Relaxed structures: amorphous Al47Ca38Si15 oxide

A learned potential made each cell by melting and quenching, and DFT then relaxed it at 0 K.

A cell of the glass, with its volume free (Al20Ca16O58Si6), relaxed in r2SCAN+rVV10:
100
Lattice="10.9304 0 0 0 10.9304 0 0 0 10.9304" pbc="T T T"
O 1.949 4.775 0.29
Al 3.753 4.697 0.388
Ca 9.308 8.769 0.436
O 9.247 2.813 0.719
O 7.092 4.259 0.663
Al 7.511 2.577 0.91
Ca 9.27 5.305 1.043
O 0.626 9.371 1.008
O 1.256 2.252 1.052
Ca 2.451 7.854 1.115
O 7.575 10.356 1.204
O 4.099 6.204 1.259
Si 5.442 7.169 1.291
O 4.901 8.664 1.437
O 3.757 3.457 1.591
O 3.561 10.87 1.651
Al 10.588 2.582 1.759
Al 2.015 3.713 2.017
O 9.004 7.488 2.165
O 0.148 4.216 2.293
O 7.009 1.849 2.453
O 6.281 6.526 2.548
Al 7.255 0.074 2.789
O 10.18 1.353 2.826
Ca 1.444 0.274 2.895
Al 4.208 9.692 2.925
Ca 4.446 1.776 2.971
Al 7.9 6.707 3.21
O 3.196 8.126 3.243
O 2.388 4.924 3.517
O 8.85 5.171 3.453
O 5.801 10.347 3.461
O 2.102 2.509 3.571
Al 10.646 5.165 3.806
Ca 4.452 5.691 3.754
O 0.401 6.768 3.919
O 8.474 10.553 4.002
Ca 9.811 8.532 4.134
O 0.994 9.376 4.179
O 3.383 10.835 4.159
Ca 7.417 3.573 4.259
Al 1.803 7.807 4.304
Al 9.578 0.956 4.377
O 5.182 3.447 4.443
Si 1.929 3.777 4.602
O 7.753 7.583 4.693
O 0.383 4.052 5.04
O 0.134 0.741 5.205
O 8.544 1.98 5.407
Ca 6.726 9.696 5.54
O 5.187 6.708 5.627
Al 0.722 10.128 5.765
O 2.453 7.491 5.896
Al 3.585 10.808 5.897
Al 4.506 2.995 5.971
O 2.818 3.633 5.98
Al 6.933 6.786 6.044
O 7.403 5.083 6.062
O 10.506 8.986 6.343
O 4.624 9.477 6.331
O 4.374 1.343 6.464
Al 4.089 7.822 6.487
O 2.04 10.731 6.737
Si 8.392 1.447 6.975
Ca 1.002 1.874 6.977
O 7.26 0.316 7.12
O 7.118 8.037 7.243
O 5.366 3.646 7.379
Al 7.038 4.195 7.48
O 9.829 1.082 7.618
Ca 0.88 7.454 7.638
O 9.666 6.587 7.778
O 7.908 2.744 7.879
Ca 3.705 5.258 7.956
Ca 9.087 8.966 7.987
O 4.18 7.347 8.153
Ca 5.447 1.455 8.496
O 1.681 5.644 8.574
O 7.528 5.197 8.9
Ca 5.857 8.426 9.004
Si 9.135 5.893 9.082
O 1.094 2.874 9.187
O 0.105 8.825 9.416
Ca 9.676 2.225 9.508
Al 0.988 4.58 9.676
O 10.102 4.667 9.696
O 7.917 9.808 9.707
O 4.802 4.647 9.938
O 3.426 1.285 10.029
O 0.645 0.414 10.103
O 5.473 10.476 10.212
Al 1.776 1.737 10.345
Al 6.411 5.231 10.328
O 2.63 9.485 10.314
O 8.912 6.824 10.359
Si 0.986 9.77 10.377
O 7.18 1.462 10.468
Si 7.048 10.751 10.653
O 6.204 6.924 10.808
Al 3.819 10.702 10.86

A cell of the glass, with its volume free (Al20Ca16O58Si6), relaxed in r2SCAN+rVV10:
100
Lattice="10.8087 0 0 0 10.8087 0 0 0 10.8087" pbc="T T T"
Al 0.236 1.294 0.015
O 6.985 2.897 0.074
O 9.127 5.77 0.133
O 6.393 7.026 0.25
Si 5.19 5.939 0.417
Ca 3.364 9.09 0.372
Ca 1.765 6.272 0.559
O 6.116 9.906 0.797
O 1.19 4.126 0.904
O 3.942 6.809 1
Ca 9.033 3.599 1.301
Al 6.825 8.371 1.318
O 8.557 8.395 1.277
Ca 2.898 1.842 1.409
O 5.371 4.665 1.444
O 0.947 0.77 1.513
O 8.866 1.062 1.51
Si 6.208 3.207 1.465
Al 9.203 6.767 1.535
Ca 10.621 9.506 1.455
O 5.174 1.938 1.703
Al 5.512 0.21 2.003
O 0.005 7.146 2.03
O 3.848 10.571 2.319
O 2.013 8.616 2.546
Al 1.21 4.191 2.654
O 7.165 3.292 2.762
O 8.493 5.909 2.914
O 2.027 5.725 3.032
O 6.375 7.818 3.002
Al 8.441 0.494 3.114
O 10.458 3.622 3.111
O 6.676 0.089 3.308
O 2.325 2.962 3.283
Ca 4.227 6.5 3.293
Al 1.171 7.241 3.32
O 9.804 10.237 3.496
Al 2.996 9.647 3.559
Ca 0.26 1.463 3.715
Al 7.572 6.934 3.903
O 8.561 1.625 4.488
O 4.043 8.551 4.469
Ca 6.234 2.049 4.603
Ca 8.826 3.964 4.563
O 4.533 4.595 4.558
Al 3.222 3.426 4.74
Ca 6.151 9.313 4.894
O 2.14 10.564 4.854
O 1.046 7.511 5.032
O 4.004 1.902 5.225
O 8.347 7.938 5.235
Ca 10.344 9.171 5.339
O 6.841 6.122 5.421
O 10.301 2.559 5.936
O 2 3.925 5.915
Al 5.624 4.838 5.914
Al 3.039 0.722 6.036
O 9.43 5.66 6.01
O 6.702 3.514 6.188
O 7.321 0.257 6.259
Al 8.931 1.33 6.274
Si 8.234 6.655 6.33
Ca 2.755 8.483 6.331
Ca 0.785 5.766 6.621
O 10.063 0.055 6.695
Al 0.955 2.825 6.785
O 6.237 8.855 7.073
O 3.894 10.411 7.098
O 2.035 1.503 7.299
O 4.716 5.461 7.263
Si 7.062 10.145 7.573
O 8.031 6.892 7.918
O 2.17 7.098 7.874
O 0.353 8.916 7.88
O 8.542 1.84 8.038
O 0.359 3.648 8.228
Al 10.034 10.2 8.305
Ca 6.537 3.118 8.483
Ca 5.816 7.174 8.53
O 8.312 9.799 8.541
O 6.024 0.158 8.615
O 4.145 2.968 8.55
Al 3.828 4.712 8.627
Si 4.527 10.236 8.614
Al 9.515 3.118 8.68
O 8.433 4.437 8.717
Al 2.954 1.746 8.835
O 10.665 6.523 8.835
Si 0.991 7.718 8.795
Al 9.032 5.986 9.201
O 4.422 8.757 9.189
O 2.329 4.878 9.49
O 3.623 0.331 9.636
O 5.051 5.33 9.749
O 10.327 0.002 9.925
Al 1.08 3.736 9.969
O 1.768 2.074 10.08
O 10.176 2.782 10.32
O 1.418 8.225 10.276
Ca 7.877 0.527 10.406

A cell of the glass, with its volume free (Al20Ca16O60Si7), relaxed in r2SCAN+rVV10:
103
Lattice="10.8318 0 0 0 10.8318 0 0 0 10.8318" pbc="T T T"
Ca 4.974 3.723 0.046
O 5.316 10.142 0.094
Si 5.212 8.548 0.169
O 1.227 9.03 0.153
Al 2.242 1.768 0.4
Ca 7.641 10.403 0.356
O 6.659 2.081 0.504
Si 8.216 2.581 0.463
Al 5.229 0.931 0.74
O 9.114 1.247 0.712
O 1.325 5.467 0.675
Ca 6.79 6.156 1.099
O 3.769 1.663 1.304
O 8.066 8.332 1.359
Ca 10.033 5.422 1.544
O 8.423 3.753 1.581
O 1.289 0.742 1.693
O 5.317 7.924 1.665
Al 1.046 9.796 1.738
O 4.556 5.116 1.827
Ca 3.197 6.901 1.763
O 10.151 9.818 2.084
O 6.08 0.307 2.297
Si 9.158 8.584 2.495
Ca 10.027 1.344 2.792
O 10.122 7.31 2.926
O 1.891 8.978 3.033
O 7.944 5.67 3.119
Ca 2.958 1.484 3.296
Al 4.079 4.237 3.265
O 2.344 3.713 3.416
Al 8.387 3.829 3.422
Al 6.305 1.568 3.478
O 5.035 2.777 3.516
Ca 5.951 9.156 3.524
O 7.964 2.127 3.621
O 10.206 3.803 3.613
O 8.332 9.089 3.83
O 3.836 7.745 4.095
O 3.814 10.381 4.148
Si 2.887 9.052 4.316
Al 0.938 4.148 4.397
Al 10.485 6.972 4.632
O 4.412 5.095 4.744
Si 7.577 5.889 4.7
O 9.985 0.472 4.874
O 0.954 5.849 4.862
O 6.407 6.952 5.044
O 6.102 0.948 5.117
O 7.444 4.292 5.051
Al 9.273 9.729 5.178
Al 4.658 6.698 5.273
O 10.566 8.541 5.427
O 8.954 6.422 5.459
O 3.09 1.529 5.557
Al 4.579 0.304 5.764
Ca 5.405 3.383 5.937
O 2.192 9.064 5.855
Ca 8.189 1.624 6.019
O 1.101 3.221 5.992
O 4.848 9.427 6.229
Ca 0.627 0.651 6.501
O 8.235 9.999 6.543
Si 2.546 2.659 6.633
O 3.987 7.018 6.854
O 3.492 3.861 7.025
Al 0.633 8.47 7.044
Ca 2.133 5.666 7.105
Al 3.472 8.688 7.184
Al 9.148 6.384 7.29
O 4.77 1.128 7.356
O 0.002 6.848 7.437
Ca 6.463 8.97 7.701
O 6.758 2.925 7.821
O 8.806 4.77 7.773
O 10.757 9.851 7.809
O 9.69 1.266 7.891
O 2.118 1.733 7.915
O 8.134 7.506 8.109
Al 8.966 10.438 8.121
O 1.988 8.197 8.303
Al 6.093 1.451 8.51
Ca 10.392 3.291 8.455
O 3.715 9.892 8.499
O 7.241 0.162 8.718
Al 3.526 0.848 8.717
Al 7.541 4.177 8.851
O 1.146 4.839 9.026
O 9.07 9.481 9.717
O 4.832 1.558 9.764
Ca 0.506 7.008 9.796
Al 2.57 9.288 9.776
O 8.625 3.203 9.872
Al 8.311 7.833 9.86
O 6.514 4.99 9.975
Ca 10.757 0.301 10.134
O 2.322 0.379 10.055
O 6.489 8.043 10.093
O 2.893 3.395 10.508
Si 1.511 4.199 10.476
O 3.704 8.101 10.547
O 9.288 6.572 10.584
O 0.617 2.802 10.765

A cell of the glass, with its volume free (Al20Ca16O58Si6), relaxed in r2SCAN+rVV10:
100
Lattice="10.8704 0 0 0 10.8704 0 0 0 10.8704" pbc="T T T"
Ca 5.453 0.013 0.101
Ca 8.574 6.868 0.145
O 5.315 7.905 0.125
Si 1.041 6.987 0.215
O 5.767 2.127 0.276
Al 8.339 10.553 0.648
O 9.447 4.748 0.651
O 0.669 8.493 0.792
O 10.009 0.056 0.891
Ca 7.192 3.687 0.888
O 6.617 5.839 1.178
O 8.298 8.888 1.283
O 0.997 5.824 1.371
Si 5.526 7.009 1.458
O 3.722 10.17 1.453
O 7.052 0.111 1.756
Ca 0.588 1.541 1.789
O 2.88 3.463 1.785
Al 10.41 5.111 2.18
O 4.159 6.693 2.246
O 10.23 3.271 2.639
O 6.309 7.82 2.691
Ca 10.085 8.884 2.671
Al 7.078 9.422 2.707
O 9.491 6.533 2.796
Si 4.027 10.527 2.967
Ca 2.591 5.501 3.068
O 0.697 10.499 3.145
O 4.037 1.309 3.167
Si 3.165 2.708 3.165
O 7.658 3.708 3.205
Ca 7.409 5.957 3.488
O 5.473 10.043 3.511
Si 8.989 2.906 3.653
Ca 6.385 1.388 3.796
O 8.667 1.355 3.759
O 1.683 2.328 3.753
O 0.568 5.088 3.877
O 3.921 3.784 4.131
O 8.193 9.348 4.132
O 3.069 9.799 4.129
Ca 4.622 7.787 4.295
Si 1.452 10.067 4.471
Al 0.606 3.496 4.588
O 5.655 5.848 5.045
Ca 10.229 6.628 5.018
O 0.887 8.579 4.992
O 9.729 3.347 5.103
Al 5.062 4.243 5.4
O 6.175 2.936 5.612
O 1.307 0.298 5.658
O 2.608 6.29 5.667
O 8.096 6.909 5.693
Al 7.725 8.689 5.699
Ca 8.687 0.55 5.827
O 6.398 0.323 6.013
O 6.03 8.327 6.044
O 1.653 3.421 6.058
Al 1.723 7.633 6.394
Al 2.142 1.694 6.506
Al 6.46 6.599 6.518
O 3.855 1.346 6.586
Al 5.596 1.696 6.722
Al 2.495 4.848 6.777
Ca 4.506 9.893 6.923
O 4.197 4.407 6.964
O 8.676 9.476 6.975
Ca 8.535 3.802 7.074
O 0.265 6.865 7.058
O 2.45 8.891 7.309
O 6.792 5.096 7.446
O 8.608 1.68 7.625
Ca 0.62 10.138 7.679
O 1.237 1.396 7.953
O 5.217 6.903 8.093
Al 5.231 5.151 8.249
O 1.86 5.092 8.374
O 5.982 1.976 8.474
Al 0.258 5.815 8.473
O 9.957 4.523 8.645
Al 8.474 9.405 8.726
Al 7.687 1.569 9.065
O 4.958 9.615 9.088
O 7.538 8.027 9.22
Al 5.785 8.077 9.284
O 10.097 9.466 9.341
Al 1.637 1.637 9.608
O 3.236 2.257 9.782
Al 4.904 2.672 9.769
O 4.896 4.424 9.757
O 7.744 10.77 9.805
O 10.776 6.7 9.964
O 8.447 2.649 10.191
Al 9.91 3.632 10.189
O 1.526 10.82 10.227
Ca 3.134 9.014 10.402
O 0.57 2.75 10.522
Ca 2.653 4.477 10.545
O 2.511 6.92 10.485
Al 0.129 9.924 10.737

A cell of the glass, with its volume free (Al20Ca16O60Si7), relaxed in r2SCAN+rVV10:
103
Lattice="11.1306 0 0 0 11.1306 0 0 0 11.1306" pbc="T T T"
O 11.031 2.611 0.198
Ca 2.918 9.098 0.34
Al 9.368 6.097 0.448
O 4.817 7.989 0.601
O 4.109 5.517 0.821
Ca 6.914 9.192 0.922
Ca 1.928 4.992 1.001
O 10.856 6.788 1.009
Al 6.556 1.647 1.224
O 8.512 4.743 1.206
Ca 6.213 4.834 1.529
O 0.842 9.075 1.513
Al 9.554 0.315 1.59
O 6.113 11.122 1.654
O 8.403 1.76 1.819
Al 0.477 2.468 1.872
O 2.21 2.857 1.908
O 5.451 2.827 1.965
O 9.042 9.805 2.018
Si 0.603 7.598 2.156
O 1.938 6.739 2.312
Al 8.916 3.46 2.367
O 10.991 0.901 2.464
O 3.475 9.474 2.458
Al 3.823 2.534 2.62
O 10.625 3.638 2.758
Ca 3.961 7.295 2.911
Al 4.928 10.388 2.877
O 3.98 0.825 2.981
O 6.02 8.724 3.001
Ca 1.796 10.819 3.116
O 10.758 7.604 3.442
Al 9.41 8.749 3.373
O 5.943 6.09 3.461
O 8.254 7.434 3.548
Si 6.67 7.483 3.848
O 8.125 3.678 3.874
O 4.024 3.026 4.28
Ca 9.915 5.401 4.443
Ca 9.369 1.769 4.734
O 4.928 10.433 4.715
Al 4.254 1.263 4.804
O 1.007 9.573 4.816
O 9.49 9.747 4.803
Ca 6.052 3.801 4.883
O 2.642 0.674 5.153
O 3.418 7.128 5.206
O 6.435 7.902 5.434
O 1.12 5.465 5.505
Si 10.865 10.077 5.631
O 11.001 0.573 5.833
O 5.659 1.641 5.833
Ca 2.962 9.481 5.869
Al 5.897 9.553 5.857
O 10.281 3.426 5.994
Si 2.274 6.452 6.132
O 8.775 6.035 6.205
Al 1.516 1.018 6.399
O 7.318 10.321 6.41
Al 0.716 4.044 6.488
Ca 8.549 8.338 6.628
O 8.242 1.817 6.707
O 6.302 4.958 6.821
Al 6.834 0.816 6.87
O 1.627 2.645 6.978
O 1.725 7.723 7.005
Ca 5.052 6.841 7.092
O 10.59 9.333 7.079
Si 7.777 5.425 7.315
O 3.059 5.535 7.253
O 4.9 9.2 7.281
Al 9.391 2.871 7.459
O 1.977 10.823 7.453
O 0.236 4.681 8.049
Al 0.621 8.477 8.087
O 8.393 4.177 8.192
O 7.472 6.818 8.197
O 5.968 0.551 8.399
Al 5.34 10.065 8.826
O 10.158 2.116 8.863
O 10.743 7.26 8.86
Ca 5.469 2.679 9.049
Al 3.082 5.369 8.993
Al 2.208 10.668 9.14
Ca 1.535 2.954 9.216
Si 0.038 5.748 9.231
O 3.565 3.771 9.414
O 4.099 6.712 9.46
O 1.238 9.229 9.56
O 6.52 9.004 9.68
O 3.822 10.323 9.722
Al 7.229 7.405 9.803
O 1.386 0.838 9.939
O 1.547 5.623 9.924
Al 10.84 1.213 10.219
O 10.028 5.204 10.228
Ca 8.786 3.312 10.362
O 6.327 6.115 10.656
O 6.784 2.441 10.808
Si 4.782 6.598 10.941
Ca 10.463 8.948 10.924
O 9.844 0.039 11.004
O 8.512 7.548 11.016

A cell of the glass, with its volume free (Al20Ca17O59Si6), relaxed in r2SCAN+rVV10:
102
Lattice="10.9641 0 0 0 10.9641 0 0 0 10.9641" pbc="T T T"
O 3.106 4.108 0.022
Ca 0.184 2.165 0.125
Al 5.756 7.273 0.121
O 1.684 0.559 0.233
Ca 7.726 2.209 0.242
Si 8.815 10.076 0.195
O 9.639 0.495 0.299
O 2.678 9.115 0.432
O 4.217 6.471 0.472
Ca 0.944 7.032 0.779
O 7.373 10.403 0.786
Ca 4.342 2.378 0.879
O 9.628 6.162 0.953
Al 9.569 4.447 1.055
O 5.12 9.095 1.051
Al 5.707 10.839 1.069
Si 3.694 5.163 1.216
O 9.316 8.908 1.225
O 6.826 7.057 1.558
Al 8.558 7.338 1.603
O 0.082 3.785 1.679
O 4 0.204 1.832
Al 2.238 0.615 1.868
O 6.187 1.443 1.885
O 4.818 4.308 1.983
Al 3.465 9.392 2.038
O 2.358 5.349 2.109
O 8.369 3.722 2.156
O 2.174 2.254 2.552
Al 1.455 3.915 2.681
O 0.449 7.405 2.937
O 1.996 10.27 3.001
Ca 6.597 4.955 3.092
Ca 8.944 10.551 3.073
O 8.628 7.415 3.378
Ca 6.006 8.267 3.427
O 3.867 8.366 3.358
Al 6.139 1.272 3.638
Al 8.788 2.992 3.717
Si 10.17 7.704 3.883
O 6.761 10.552 3.917
O 9.725 1.535 4.029
O 7.18 2.543 4.311
O 0.984 4.428 4.308
Ca 2.014 8.226 4.389
O 10.152 9.238 4.409
Ca 2.5 0.909 4.679
O 5.752 6.318 4.74
O 4.825 1.43 4.808
O 9.128 4.265 4.876
Al 10.58 5.092 5.303
O 10.327 6.826 5.268
O 3.168 5.892 5.629
Al 9.93 1.078 5.736
Al 2.075 4.522 5.718
O 2.744 2.957 5.883
Si 4.813 5.738 5.911
O 0.574 0.359 5.962
Ca 6.433 0.092 6.209
O 5.193 4.163 6.248
Ca 8.834 8.606 6.167
Al 4.403 2.382 6.291
O 8.685 10.916 6.344
Ca 7.67 3.347 6.52
O 2.206 9.104 6.607
O 0.688 4.953 6.757
O 3.336 0.779 6.918
O 9.915 2.314 7.034
O 5.117 9.457 7.072
Al 0.776 10.025 7.132
O 4.887 6.602 7.335
Al 3.514 10.085 7.379
O 5.666 1.917 7.491
Ca 1.397 1.99 7.55
O 10.518 8.829 7.595
O 7.397 7.798 7.663
Ca 2.424 6.745 7.873
Al 5.707 8.051 7.943
O 7.991 4.9 7.957
O 3.24 4.618 8.389
Ca 9.365 0.579 8.514
Ca 10.221 4.529 8.658
Al 7.905 6.454 8.713
O 0.758 10.961 8.661
Ca 5.523 4.598 8.82
O 3.044 9.75 9.039
O 9.591 6.883 9.093
Si 10.156 8.39 9.136
Al 5.842 1.405 9.199
O 7.496 1.001 9.274
O 1.174 3.226 9.381
Si 2.221 4.442 9.626
O 5.228 8.282 9.621
O 8.968 9.435 9.64
O 1.39 5.83 9.764
O 6.706 6.255 9.953
O 0.488 8.638 10.061
Al 1.594 10.098 10.109
O 5.701 2.849 10.173
O 5.01 0.2 10.325
Al 4.196 9.49 10.375
O 9.398 3.553 10.524
